Relaxed point defects in C4N4S3 (Pbcn)

Each is one defect in a periodic cell, named by the atoms that it adds and removes. Nearby atoms may have rearranged, and its site needn't be the most stable one. Unless it was free, the lattice is the bulk crystal's, which may come from another functional.

S in place of one C atom (C47N48S37, charge -1, atomic moments summing to 0.6 μB), loosely relaxed in r2SCAN+rVV10:
132
Lattice="0 0 10.7607 11.3234 0 0 0 16.7025 0" pbc="T T T"
S 1.077 4.149 0.714
S 8.42 2.667 0.935
N 0.608 7.686 0.855
S 4.617 2.652 0.998
S 4.713 11.047 1.025
S 8.486 11.025 1.015
S 0.947 11.064 1.033
N 4.613 7.511 1.142
N 8.306 7.523 1.075
N 1.04 15.518 1.116
N 4.754 15.839 1.073
N 8.557 15.841 1.059
N 8.158 4.141 1.419
C 1.033 8.595 1.446
C 4.426 0.163 1.516
C 8.247 0.179 1.482
C 8.652 8.538 1.527
N 1.269 12.521 1.543
N 5.012 12.523 1.508
N 8.774 12.501 1.5
C 0.645 16.53 1.547
N 4.568 4.125 1.575
C 4.914 8.556 1.557
S 0.158 1.375 1.939
C 7.903 1.446 2.019
N 1.12 5.133 2.001
C 4.085 1.423 2.072
C 1.458 9.795 2.067
C 5.264 9.823 2.091
C 9.026 9.792 2.073
S 7.691 4.932 2.676
S 5.635 13.325 2.693
S 9.413 13.3 2.681
S 4.051 4.909 2.819
S 1.905 13.275 2.752
N 10.725 3.599 3.21
C 3.448 1.415 3.318
C 7.26 1.446 3.263
S 0.334 4.903 3.332
C 2.124 9.736 3.294
C 5.945 9.823 3.314
C 9.697 9.786 3.3
C 10.874 1.079 3.57
C 6.886 0.19 3.807
C 2.436 8.454 3.818
C 6.312 8.558 3.843
C 3.087 0.152 3.856
N 7.122 4.137 3.896
C 10.034 8.533 3.869
N 2.497 12.42 3.918
N 6.246 12.524 3.884
N 10.018 12.484 3.865
N 3.458 4.094 4.003
C 10.56 16.528 4.029
N 2.735 7.419 4.26
N 6.648 7.523 4.259
N 2.781 15.821 4.297
N 6.548 15.872 4.256
S 10.534 2.52 4.438
S 2.981 2.645 4.412
S 6.786 2.667 4.364
N 10.347 7.534 4.378
S 2.705 10.924 4.387
S 6.503 11.044 4.378
S 10.26 11.007 4.359
N 10.306 15.451 4.424
S 4.851 5.682 6.339
S 8.523 5.707 6.326
S 0.907 13.977 6.423
S 4.648 14.034 6.391
S 8.406 13.97 6.4
N 1.117 0.784 6.517
N 4.853 0.822 6.499
N 8.614 0.785 6.483
S 0.934 5.723 6.534
N 4.587 9.179 6.454
N 8.283 9.217 6.457
N 0.794 9.216 6.555
N 5.267 4.218 6.754
N 8.852 4.228 6.779
N 1.358 4.242 6.868
C 4.935 8.16 6.898
C 8.625 8.189 6.884
N 0.6 12.507 6.913
N 4.366 12.55 6.859
N 8.091 12.505 6.9
C 0.752 16.463 6.937
C 4.489 16.509 6.937
C 8.263 16.464 6.913
C 1.137 8.202 7.017
C 5.333 6.909 7.434
C 9.014 6.934 7.418
C 0.356 15.211 7.476
C 7.876 15.212 7.458
C 4.106 15.251 7.472
C 1.532 6.956 7.56
S 5.865 3.422 7.952
S 2.193 3.473 7.954
S 9.502 3.457 7.971
S 3.744 11.744 8.044
S 7.472 11.732 8.104
S 11.25 11.727 8.087
C 5.981 6.917 8.674
C 2.299 6.963 8.739
C 9.658 6.954 8.662
C 3.43 15.248 8.697
C 7.202 15.234 8.684
C 10.987 15.235 8.692
N 3.028 4.338 8.956
N 6.393 4.22 9.182
N 10.045 4.276 9.171
C 6.282 8.184 9.237
C 9.947 8.234 9.203
N 3.141 12.54 9.241
C 3.065 16.505 9.249
C 6.854 16.505 9.211
C 10.66 16.511 9.223
C 2.63 8.227 9.285
N 6.873 12.543 9.295
N 10.621 12.548 9.259
N 6.529 0.838 9.634
N 10.369 0.858 9.635
N 10.202 9.292 9.616
N 2.728 0.823 9.698
S 2.941 5.72 9.709
S 6.543 5.693 9.735
S 10.253 5.741 9.718
N 6.562 9.221 9.686
N 2.936 9.267 9.711
S 2.878 14.013 9.751
S 6.636 14.033 9.768
S 10.389 14.031 9.753

S in place of one N atom (C48N47S37, charge +1), loosely relaxed in r2SCAN+rVV10:
132
Lattice="0 0 10.7607 11.3234 0 0 0 16.7025 0" pbc="T T T"
S 0.923 2.515 0.899
S 4.673 2.662 1.012
S 8.436 2.675 1.001
S 0.988 10.89 1.008
S 4.759 11.005 0.998
S 8.544 11.008 1.007
N 4.613 7.492 1.1
N 8.453 7.48 1.114
N 4.773 15.846 1.077
N 8.595 15.87 1.091
N 0.984 15.79 1.153
S 0.894 4.494 1.261
N 0.884 7.318 1.329
C 4.459 0.173 1.521
C 8.25 0.191 1.528
N 4.46 4.139 1.538
N 8.203 4.155 1.509
C 4.946 8.521 1.533
C 8.745 8.521 1.547
N 1.253 12.37 1.49
N 5.034 12.483 1.485
N 8.816 12.487 1.491
C 0.675 0.129 1.569
C 1.189 8.4 1.634
C 0.355 1.424 2.076
C 4.117 1.435 2.076
C 7.889 1.451 2.075
C 1.546 9.69 2.104
C 5.309 9.784 2.071
C 9.084 9.79 2.086
S 7.567 4.95 2.695
S 1.875 13.192 2.664
S 5.653 13.282 2.675
S 9.429 13.288 2.681
S 3.902 4.935 2.76
S 11.233 5.195 2.949
C 3.453 1.433 3.308
C 7.221 1.446 3.305
C 11.003 1.456 3.298
C 2.225 9.717 3.334
C 5.982 9.783 3.299
C 9.745 9.797 3.323
C 3.075 0.172 3.841
C 6.859 0.183 3.844
C 10.629 0.198 3.845
C 6.34 8.52 3.839
N 3.253 4.136 3.934
N 6.957 4.148 3.887
N 10.715 4.126 3.92
C 2.582 8.464 3.897
C 10.077 8.535 3.876
N 2.499 12.428 3.871
N 6.268 12.488 3.868
N 10.042 12.499 3.88
N 2.89 7.43 4.337
N 6.667 7.49 4.273
N 10.37 7.498 4.321
N 2.721 15.847 4.262
N 6.53 15.856 4.279
N 10.281 15.875 4.269
S 2.94 2.657 4.397
S 6.675 2.672 4.376
S 10.453 2.666 4.392
S 2.771 10.959 4.38
S 6.53 11.011 4.365
S 10.301 11.025 4.386
N 0.931 0.883 6.422
N 8.605 0.853 6.439
S 0.972 5.699 6.397
S 4.784 5.692 6.393
S 8.498 5.695 6.356
N 8.369 9.237 6.439
S 4.664 14.036 6.382
S 0.883 14.064 6.376
S 8.433 14.055 6.386
N 4.787 0.85 6.467
N 0.826 9.199 6.473
N 4.635 9.196 6.472
N 8.813 4.222 6.845
N 1.247 4.217 6.877
N 5.055 4.213 6.888
C 1.166 8.179 6.919
C 4.973 8.174 6.915
C 8.681 8.199 6.864
N 0.615 12.588 6.872
N 4.391 12.558 6.87
N 8.169 12.576 6.876
C 4.466 16.523 6.908
C 8.259 16.543 6.9
C 0.654 16.554 6.886
C 9.042 6.938 7.404
C 0.33 15.289 7.444
C 4.111 15.26 7.449
C 7.89 15.287 7.449
C 1.546 6.92 7.455
C 5.338 6.915 7.461
S 1.892 3.409 8.046
S 9.423 3.433 8.045
S 5.677 3.414 8.077
S 0.009 11.786 8.066
S 3.778 11.756 8.06
S 7.549 11.783 8.069
C 9.715 6.945 8.628
C 2.25 6.921 8.66
C 6.007 6.919 8.691
C 3.435 15.256 8.675
C 7.218 15.287 8.677
C 10.992 15.286 8.679
N 2.533 4.202 9.231
N 10.036 4.243 9.233
C 2.588 8.177 9.228
C 6.363 8.18 9.238
C 10.089 8.197 9.185
C 3.065 16.513 9.22
C 6.866 16.549 9.225
C 10.653 16.548 9.235
N 6.294 4.213 9.268
N 3.156 12.547 9.253
N 6.935 12.585 9.259
N 10.721 12.578 9.263
N 2.724 0.831 9.667
N 6.546 0.871 9.676
N 10.357 0.873 9.696
S 2.873 5.687 9.674
S 10.261 5.736 9.708
N 2.888 9.198 9.701
N 6.692 9.205 9.683
N 10.451 9.197 9.66
S 2.889 14.026 9.739
S 6.665 14.064 9.747
S 10.444 14.056 9.743
S 6.556 5.694 9.758

S in place of one N atom (C48N47S37, charge -1), loosely relaxed in r2SCAN+rVV10:
132
Lattice="0 0 10.7607 11.3234 0 0 0 16.7025 0" pbc="T T T"
S 0.256 2.572 0.806
S 8.271 2.611 0.9
S 4.632 2.677 1.025
N 0.824 7.578 1.026
S 4.764 11.035 1.006
S 8.554 11.046 1.004
S 1 11.054 1.015
N 4.629 7.529 1.08
N 8.418 7.542 1.087
N 1.026 15.767 1.086
N 8.462 15.789 1.065
N 4.73 15.865 1.121
N 7.978 4.08 1.378
C 0.66 0.079 1.538
C 8.149 0.127 1.484
S 1.188 4.226 1.546
C 1.175 8.575 1.514
C 4.957 8.553 1.526
C 8.747 8.564 1.536
N 1.278 12.531 1.507
N 5.038 12.512 1.496
N 8.822 12.524 1.498
C 4.406 0.196 1.552
N 4.576 4.149 1.603
C 0.229 1.324 2.037
C 7.808 1.398 2.012
C 4.061 1.462 2.089
C 1.545 9.824 2.077
C 5.318 9.812 2.071
C 9.103 9.827 2.076
S 7.626 4.902 2.653
S 1.896 13.331 2.696
S 5.661 13.314 2.682
S 9.442 13.339 2.677
S 4 4.941 2.821
S 11.156 5.037 2.864
C 7.216 1.417 3.283
C 10.945 1.372 3.294
C 3.403 1.473 3.327
C 2.22 9.816 3.3
C 5.995 9.811 3.295
C 9.762 9.836 3.309
C 6.858 0.166 3.844
C 6.358 8.549 3.835
C 2.59 8.554 3.836
C 10.626 0.122 3.891
C 3.033 0.214 3.866
N 7.081 4.126 3.899
C 10.085 8.587 3.896
N 2.511 12.516 3.879
N 6.281 12.51 3.868
N 10.057 12.541 3.87
N 3.392 4.144 4.014
N 11.277 4.04 4.19
S 10.389 2.672 4.305
N 2.938 7.537 4.281
N 6.689 7.522 4.273
N 6.533 15.844 4.295
N 2.721 15.885 4.307
S 2.884 2.704 4.395
S 6.784 2.654 4.386
N 10.375 7.591 4.423
S 2.775 11.035 4.37
S 6.548 11.033 4.363
S 10.317 11.063 4.37
N 10.29 15.819 4.376
S 1 5.621 6.35
S 4.799 5.703 6.38
S 8.542 5.706 6.378
N 0.858 9.171 6.443
S 0.913 14.008 6.4
S 8.433 14.024 6.397
S 4.652 14.051 6.378
N 1.072 0.817 6.549
N 4.806 0.854 6.471
N 8.498 0.861 6.528
N 4.659 9.217 6.47
N 8.371 9.215 6.503
N 1.308 4.176 6.908
N 5.085 4.227 6.864
N 8.802 4.227 6.864
C 1.175 8.131 6.859
C 4.982 8.188 6.911
C 8.711 8.186 6.928
N 0.648 12.524 6.878
N 8.17 12.544 6.891
N 4.395 12.57 6.872
C 4.468 16.531 6.906
C 8.202 16.512 6.929
C 0.717 16.487 6.954
C 1.548 6.873 7.4
C 5.341 6.927 7.453
C 9.089 6.924 7.457
C 0.344 15.219 7.471
C 7.864 15.24 7.46
C 4.104 15.271 7.451
S 9.462 3.43 8.029
S 1.959 3.406 8.086
S 5.695 3.425 8.054
S 0.031 11.711 8.06
S 7.553 11.74 8.078
S 3.782 11.772 8.066
C 2.237 6.908 8.621
C 6.007 6.924 8.685
C 9.774 6.927 8.679
C 7.18 15.231 8.682
C 10.968 15.2 8.681
C 3.442 15.272 8.685
N 2.619 4.223 9.243
N 10.085 4.231 9.213
C 2.566 8.18 9.158
C 6.354 8.185 9.235
C 10.12 8.192 9.221
C 10.538 16.443 9.209
C 3.109 16.538 9.234
C 6.789 16.487 9.214
N 6.301 4.221 9.251
N 6.92 12.531 9.267
N 10.717 12.493 9.251
N 3.167 12.572 9.257
N 10.112 0.74 9.628
N 6.43 0.809 9.633
N 2.876 9.21 9.608
N 2.825 0.881 9.662
S 2.845 5.719 9.696
S 10.344 5.699 9.734
N 6.67 9.214 9.681
N 10.431 9.227 9.655
S 10.424 13.968 9.741
S 6.556 5.699 9.753
S 6.634 14.009 9.75
S 2.891 14.05 9.753

One S vacancy (C48N48S35, charge -2), loosely relaxed in r2SCAN+rVV10:
131
Lattice="0 0 10.7612 11.3233 0 0 0 16.7021 0" pbc="T T T"
S 8.709 2.571 0.887
N 8.505 15.723 0.936
S 3.848 2.622 0.953
S 0.858 2.832 1.05
N 0.827 7.59 1.04
N 8.368 7.59 1.041
S 0.994 11.068 1.02
S 4.761 11.054 1.024
S 8.536 11.068 1.02
N 0.933 15.924 1.035
N 4.587 7.571 1.054
N 4.668 15.871 1.149
C 8.297 0.082 1.373
N 8.519 4.083 1.406
C 0.628 0.256 1.488
N 3.706 4.117 1.495
C 1.18 8.588 1.524
C 4.943 8.573 1.528
C 8.722 8.589 1.522
N 1.265 12.55 1.504
N 5.031 12.535 1.512
N 8.81 12.546 1.512
C 4.268 0.164 1.611
N 1.088 4.19 1.824
C 8.092 1.361 1.94
C 0.32 1.504 2.064
C 1.55 9.84 2.081
C 5.319 9.825 2.081
C 9.094 9.84 2.079
C 3.805 1.383 2.155
S 2.577 4.699 2.511
S 5.661 13.343 2.69
S 1.888 13.359 2.686
S 9.433 13.353 2.694
S 8.745 4.694 2.87
C 7.516 1.383 3.225
C 11.003 1.502 3.318
C 2.23 9.839 3.301
C 6.004 9.824 3.298
C 9.773 9.841 3.298
C 3.229 1.36 3.441
N 10.233 4.189 3.562
C 7.051 0.165 3.769
C 10.696 0.252 3.891
N 7.615 4.117 3.889
C 2.602 8.587 3.857
C 6.38 8.572 3.85
C 10.145 8.589 3.854
N 2.51 12.548 3.866
N 6.291 12.535 3.869
N 10.058 12.549 3.878
C 3.022 0.082 4.008
N 2.808 4.083 3.972
N 6.65 15.872 4.232
S 10.465 2.829 4.332
N 2.957 7.588 4.337
N 6.735 7.569 4.323
N 10.498 7.59 4.337
N 10.392 15.919 4.342
S 7.472 2.621 4.429
S 2.784 11.07 4.356
S 6.562 11.054 4.356
S 10.33 11.067 4.361
N 2.811 15.723 4.445
S 2.615 2.571 4.492
S 4.795 5.632 6.367
S 0.994 5.716 6.352
S 8.563 5.719 6.395
S 0.869 14.015 6.377
S 4.725 13.979 6.379
S 8.439 14.012 6.431
N 4.918 0.786 6.479
N 0.883 9.242 6.47
N 4.67 9.159 6.492
N 8.442 9.226 6.497
N 0.934 0.873 6.566
N 8.674 0.811 6.656
N 5.057 4.163 6.876
N 8.821 4.247 6.906
N 1.239 4.252 6.876
C 4.983 8.121 6.916
C 1.194 8.203 6.896
C 8.759 8.195 6.936
N 0.613 12.535 6.876
N 4.433 12.504 6.875
N 8.173 12.524 6.902
C 0.657 16.505 6.928
C 4.552 16.465 6.894
C 8.279 16.48 7.015
C 1.542 6.937 7.43
C 4.16 15.208 7.426
C 5.332 6.854 7.451
C 9.111 6.932 7.479
C 0.325 15.229 7.452
C 7.872 15.215 7.509
S 5.664 3.368 8.071
S 1.87 3.456 8.055
S 9.458 3.454 8.086
S 0.002 11.737 8.07
S 3.787 11.719 8.059
S 7.539 11.72 8.081
C 3.452 15.215 8.632
C 2.214 6.933 8.661
C 5.993 6.854 8.69
C 9.783 6.938 8.711
C 7.164 15.207 8.714
C 10.996 15.228 8.691
C 3.045 16.48 9.126
N 2.508 4.25 9.234
C 6.34 8.122 9.224
C 2.564 8.196 9.203
C 10.13 8.205 9.244
N 3.153 12.523 9.238
C 6.772 16.464 9.247
C 10.663 16.502 9.217
N 6.269 4.164 9.267
N 10.087 4.253 9.264
N 6.892 12.504 9.265
N 10.713 12.533 9.266
N 2.65 0.81 9.487
N 10.384 0.869 9.58
N 2.88 9.228 9.642
N 6.651 9.161 9.647
N 6.405 0.785 9.662
S 2.764 5.721 9.747
N 10.44 9.244 9.669
S 2.885 14.011 9.709
S 6.531 5.634 9.775
S 10.331 5.718 9.788
S 6.598 13.978 9.762
S 10.454 14.012 9.765

One interstitial N atom (C48N49S36, charge -2, atomic moments summing to 0.6 μB), loosely relaxed in r2SCAN+rVV10:
133
Lattice="0 0 10.7612 11.3233 0 0 0 16.7021 0" pbc="T T T"
N 0.775 7.927 0.722
S 8.34 2.521 0.933
N 1.093 15.59 0.902
S 4.546 2.625 1.001
S 4.838 11.037 0.994
S 8.598 10.95 0.954
S 1.026 11.238 1.022
S 0.481 2.403 1.1
N 8.58 7.437 1.075
N 4.782 7.493 1.107
N 8.283 15.685 1.062
N 4.573 15.81 1.127
N 8.127 4 1.439
C 1.189 8.79 1.382
N 8.798 12.437 1.446
C 7.999 0.039 1.465
C 4.267 0.153 1.542
C 5.07 8.542 1.52
C 8.877 8.475 1.511
N 5.074 12.512 1.506
N 1.295 12.696 1.549
C 0.659 16.52 1.457
N 4.518 4.095 1.587
N 1.285 5.408 1.638
N 0.173 5.348 1.688
C 0.154 1.027 2.009
C 7.695 1.321 1.981
C 9.184 9.758 2.036
C 1.588 9.978 2.035
C 3.958 1.428 2.078
C 5.399 9.814 2.055
S 9.394 13.281 2.62
S 7.766 4.806 2.726
S 5.679 13.318 2.695
S 4.043 4.905 2.838
S 1.928 13.458 2.751
C 10.77 0.917 3.217
C 7.051 1.355 3.228
C 2.275 9.921 3.247
C 3.325 1.46 3.33
C 6.069 9.817 3.284
C 9.844 9.805 3.266
C 2.644 8.643 3.742
C 6.677 0.118 3.802
C 6.428 8.549 3.809
N 10.042 12.517 3.817
C 10.533 16.39 3.826
C 2.945 0.215 3.888
N 7.005 4.067 3.88
C 10.255 8.603 3.885
N 6.304 12.517 3.881
N 2.565 12.604 3.894
S 10.032 2.267 4.023
N 3.351 4.139 4.007
N 11.276 3.352 4.185
N 6.737 7.5 4.209
N 3 7.617 4.161
S 6.633 2.601 4.335
S 2.846 11.113 4.337
S 10.348 11.058 4.32
N 6.365 15.809 4.291
S 2.868 2.698 4.417
S 10.775 4.879 4.416
S 6.606 11.04 4.358
N 10.265 15.396 4.385
N 2.633 15.901 4.364
N 10.648 7.69 4.49
S 8.544 5.66 6.285
S 4.619 14.059 6.339
S 4.881 5.679 6.384
S 1.212 5.962 6.44
N 8.35 9.196 6.401
S 8.377 13.943 6.39
S 0.896 14.069 6.396
N 8.348 0.807 6.522
N 0.854 0.906 6.512
N 4.716 0.866 6.477
N 4.795 9.177 6.478
N 1.237 9.412 6.556
C 8.687 8.159 6.814
N 4.403 12.568 6.822
N 5.088 4.199 6.89
N 1.411 4.474 6.932
C 5.116 8.149 6.922
N 8.125 12.463 6.889
N 0.667 12.584 6.884
C 8.1 16.438 6.903
C 4.399 16.529 6.893
C 0.574 16.554 6.92
N 8.551 4.231 6.955
C 1.536 8.392 7.033
C 9.073 6.904 7.338
C 7.79 15.162 7.44
C 0.271 15.27 7.447
C 4.052 15.259 7.426
C 5.459 6.882 7.461
C 1.839 7.111 7.562
S 9.379 3.415 8.009
S 0.024 11.751 8.037
S 3.801 11.757 8.014
S 5.652 3.39 8.097
S 1.952 3.598 8.095
S 7.531 11.66 8.085
C 9.821 6.933 8.534
C 6.124 6.856 8.693
C 7.109 15.15 8.663
C 10.89 15.23 8.654
C 3.383 15.251 8.657
C 2.491 7.062 8.796
N 10.09 4.23 9.145
C 10.125 8.207 9.066
N 3.179 12.542 9.208
N 10.655 12.513 9.214
C 6.705 16.403 9.194
C 3.04 16.523 9.188
C 10.428 16.458 9.19
N 6.271 4.16 9.302
N 2.633 4.321 9.302
C 6.489 8.106 9.252
N 6.888 12.451 9.27
C 2.871 8.3 9.359
N 2.783 0.899 9.546
N 10.366 9.273 9.474
N 6.332 0.718 9.619
N 9.976 0.741 9.614
S 10.436 5.708 9.56
N 6.8 9.13 9.711
S 6.573 13.928 9.741
S 2.849 14.007 9.708
S 10.345 13.986 9.701
S 6.643 5.62 9.767
S 2.982 5.774 9.814
N 3.184 9.34 9.779

C in place of one S atom (C49N48S35, charge +2), loosely relaxed in r2SCAN+rVV10:
132
Lattice="0 0 10.7612 11.3233 0 0 0 16.7021 0" pbc="T T T"
S 8.413 2.656 0.941
S 4.708 2.665 0.971
N 8.406 7.43 1.039
S 1.038 10.887 0.978
S 8.578 10.939 0.998
S 4.807 11 0.979
N 4.661 7.475 1.078
N 4.821 15.846 1.067
N 8.597 15.836 1.101
N 1.085 15.999 1.14
N 0.933 7.305 1.276
C 4.494 0.175 1.499
C 8.258 0.171 1.51
N 4.424 4.134 1.471
N 8.202 4.132 1.46
C 4.987 8.506 1.51
C 8.737 8.451 1.49
N 1.282 12.37 1.461
N 8.843 12.409 1.514
N 5.068 12.475 1.478
C 0.711 0.305 1.584
N 0.438 3.933 1.553
C 1.235 8.388 1.588
C 0.454 2.761 1.686
C 4.13 1.441 2.033
C 7.896 1.439 2.038
C 1.583 9.679 2.074
C 9.106 9.698 2.059
C 5.341 9.768 2.055
C 0.247 1.483 2.201
S 3.754 4.956 2.614
S 7.579 4.954 2.642
S 1.87 13.2 2.647
S 9.455 13.185 2.724
S 5.662 13.275 2.682
S 11.285 5.103 2.913
C 3.428 1.45 3.24
C 7.247 1.445 3.279
C 2.236 9.714 3.315
C 9.775 9.665 3.293
C 5.993 9.767 3.293
C 10.87 1.442 3.418
C 3.065 0.196 3.801
C 6.895 0.186 3.83
N 6.974 4.145 3.831
N 3.068 4.156 3.778
C 10.125 8.377 3.778
C 6.358 8.504 3.831
C 10.53 0.178 3.933
C 2.6 8.465 3.882
N 2.473 12.432 3.867
N 10.063 12.351 3.897
N 6.258 12.47 3.882
N 10.711 4.14 3.956
N 10.423 7.3 4.115
S 2.847 2.684 4.3
N 2.919 7.433 4.319
N 6.699 7.475 4.257
N 10.247 15.814 4.311
N 2.715 15.883 4.253
N 6.57 15.858 4.269
S 6.694 2.679 4.352
S 10.328 10.873 4.384
S 2.75 10.963 4.378
S 6.527 10.995 4.374
S 10.329 2.708 4.494
N 0.932 0.919 6.412
N 4.785 0.905 6.407
N 8.614 0.85 6.431
S 1.04 5.701 6.408
S 4.811 5.705 6.352
S 8.564 5.687 6.383
N 8.444 9.2 6.425
S 8.427 14.049 6.354
S 0.836 14.115 6.402
S 4.674 14.101 6.362
N 0.852 9.192 6.483
N 4.65 9.229 6.455
N 5.082 4.227 6.837
N 4.4 12.625 6.85
N 1.298 4.215 6.882
N 8.847 4.205 6.864
C 1.204 8.178 6.935
C 4.981 8.199 6.887
C 8.764 8.178 6.883
N 0.573 12.645 6.901
N 8.156 12.578 6.854
C 8.268 16.538 6.887
C 0.63 16.609 6.905
C 4.469 16.588 6.873
C 5.341 6.937 7.429
C 9.113 6.92 7.441
C 4.12 15.329 7.431
C 7.898 15.28 7.433
C 1.579 6.923 7.483
C 0.296 15.355 7.48
S 5.681 3.427 8.038
S 3.773 11.82 8.033
S 7.551 11.77 8.049
S 1.91 3.41 8.077
S 9.439 3.412 8.075
S 11.297 11.844 8.104
C 2.243 6.919 8.713
C 5.995 6.936 8.665
C 9.772 6.924 8.675
C 3.444 15.329 8.656
C 7.241 15.283 8.667
C 10.986 15.361 8.727
N 6.278 4.227 9.241
C 6.351 8.197 9.212
C 10.139 8.183 9.222
N 3.142 12.62 9.218
N 6.955 12.583 9.244
C 6.894 16.545 9.216
C 3.087 16.584 9.218
N 2.515 4.211 9.272
N 10.043 4.216 9.267
C 2.595 8.18 9.262
N 10.712 12.657 9.304
C 10.68 16.625 9.295
N 6.682 9.224 9.65
N 2.755 0.893 9.691
N 6.576 0.872 9.662
S 6.534 5.704 9.737
S 10.306 5.697 9.747
N 2.912 9.212 9.699
N 10.48 9.201 9.671
S 2.881 14.094 9.717
S 6.693 14.056 9.745
N 10.42 0.953 9.773
S 2.791 5.685 9.774
S 10.456 14.129 9.808

C in place of one S atom (C49N48S35, charge +1, atomic moments summing to 0.6 μB), loosely relaxed in r2SCAN+rVV10:
132
Lattice="0 0 10.7612 11.3233 0 0 0 16.7021 0" pbc="T T T"
S 4.681 2.678 0.982
S 8.389 2.661 0.966
N 8.42 7.433 1.05
S 1.014 10.906 0.995
S 8.559 10.945 1.01
S 4.784 11.008 1
N 4.654 7.49 1.088
N 8.592 15.845 1.111
N 4.818 15.865 1.079
N 1.122 16.029 1.13
N 0.93 7.327 1.258
C 4.485 0.193 1.508
C 8.245 0.176 1.523
N 0.401 3.967 1.517
N 8.167 4.143 1.47
N 4.406 4.155 1.473
C 4.979 8.52 1.523
C 8.741 8.457 1.501
N 1.266 12.393 1.472
N 8.831 12.418 1.515
N 5.052 12.486 1.498
C 0.747 0.34 1.559
C 0.452 2.794 1.647
C 1.23 8.407 1.584
C 4.119 1.457 2.042
C 7.874 1.441 2.052
C 1.576 9.696 2.073
C 9.102 9.709 2.065
C 5.336 9.783 2.066
C 0.266 1.52 2.161
S 3.764 4.969 2.639
S 1.877 13.219 2.647
S 7.531 4.942 2.652
S 9.451 13.199 2.716
S 5.665 13.292 2.687
S 11.293 5.124 2.868
C 7.214 1.445 3.288
C 3.433 1.46 3.261
C 2.248 9.728 3.305
C 9.782 9.683 3.294
C 6.009 9.781 3.294
C 10.884 1.48 3.376
C 3.068 0.202 3.81
C 6.869 0.184 3.839
N 3.105 4.165 3.808
C 10.135 8.4 3.787
C 6.374 8.518 3.83
C 10.545 0.215 3.893
N 6.93 4.148 3.852
N 10.701 4.185 3.924
C 2.608 8.476 3.871
N 2.497 12.449 3.853
N 10.072 12.375 3.887
N 6.282 12.482 3.872
N 10.436 7.329 4.137
S 2.881 2.688 4.326
S 6.656 2.672 4.349
N 2.92 7.446 4.316
N 6.711 7.489 4.261
N 2.719 15.886 4.254
N 6.553 15.856 4.282
N 10.258 15.853 4.269
S 10.325 2.738 4.449
S 10.343 10.896 4.372
S 2.78 10.975 4.354
S 6.559 11.003 4.363
N 8.622 0.835 6.439
N 0.934 0.905 6.402
N 4.779 0.879 6.421
S 1.022 5.69 6.415
S 4.788 5.691 6.371
S 8.547 5.678 6.394
N 8.447 9.19 6.434
S 8.44 14.036 6.382
S 0.859 14.109 6.38
S 4.655 14.074 6.376
N 0.849 9.181 6.475
N 4.647 9.211 6.463
N 1.281 4.201 6.885
N 5.062 4.208 6.853
N 8.839 4.194 6.87
C 1.198 8.167 6.931
C 4.974 8.181 6.897
C 8.762 8.166 6.891
N 0.579 12.634 6.878
N 4.383 12.595 6.865
N 8.167 12.558 6.867
C 8.274 16.524 6.897
C 0.648 16.589 6.89
C 4.461 16.56 6.883
C 5.335 6.918 7.437
C 9.11 6.907 7.448
C 4.109 15.303 7.441
C 7.901 15.269 7.445
C 1.571 6.912 7.48
C 0.32 15.332 7.463
S 5.678 3.408 8.044
S 1.907 3.396 8.071
S 9.442 3.404 8.075
S 3.766 11.797 8.056
S 7.545 11.77 8.062
S 11.311 11.83 8.079
C 2.247 6.909 8.704
C 6.005 6.917 8.666
C 9.781 6.909 8.675
C 3.442 15.308 8.672
C 7.227 15.272 8.673
C 11.008 15.337 8.71
N 6.293 4.207 9.236
C 6.363 8.177 9.213
C 10.149 8.166 9.222
N 3.151 12.601 9.245
C 6.879 16.536 9.217
C 3.086 16.569 9.222
N 2.522 4.198 9.257
N 10.06 4.201 9.264
C 2.598 8.17 9.255
N 6.936 12.567 9.256
N 10.726 12.641 9.28
C 10.697 16.6 9.281
N 2.759 0.886 9.681
N 6.565 0.864 9.661
S 6.555 5.689 9.728
S 10.325 5.684 9.741
N 2.909 9.201 9.697
N 6.691 9.204 9.655
N 10.488 9.185 9.674
S 6.673 14.049 9.738
S 2.894 14.081 9.738
N 10.432 0.927 9.759
S 2.807 5.674 9.752
S 10.467 14.115 9.791
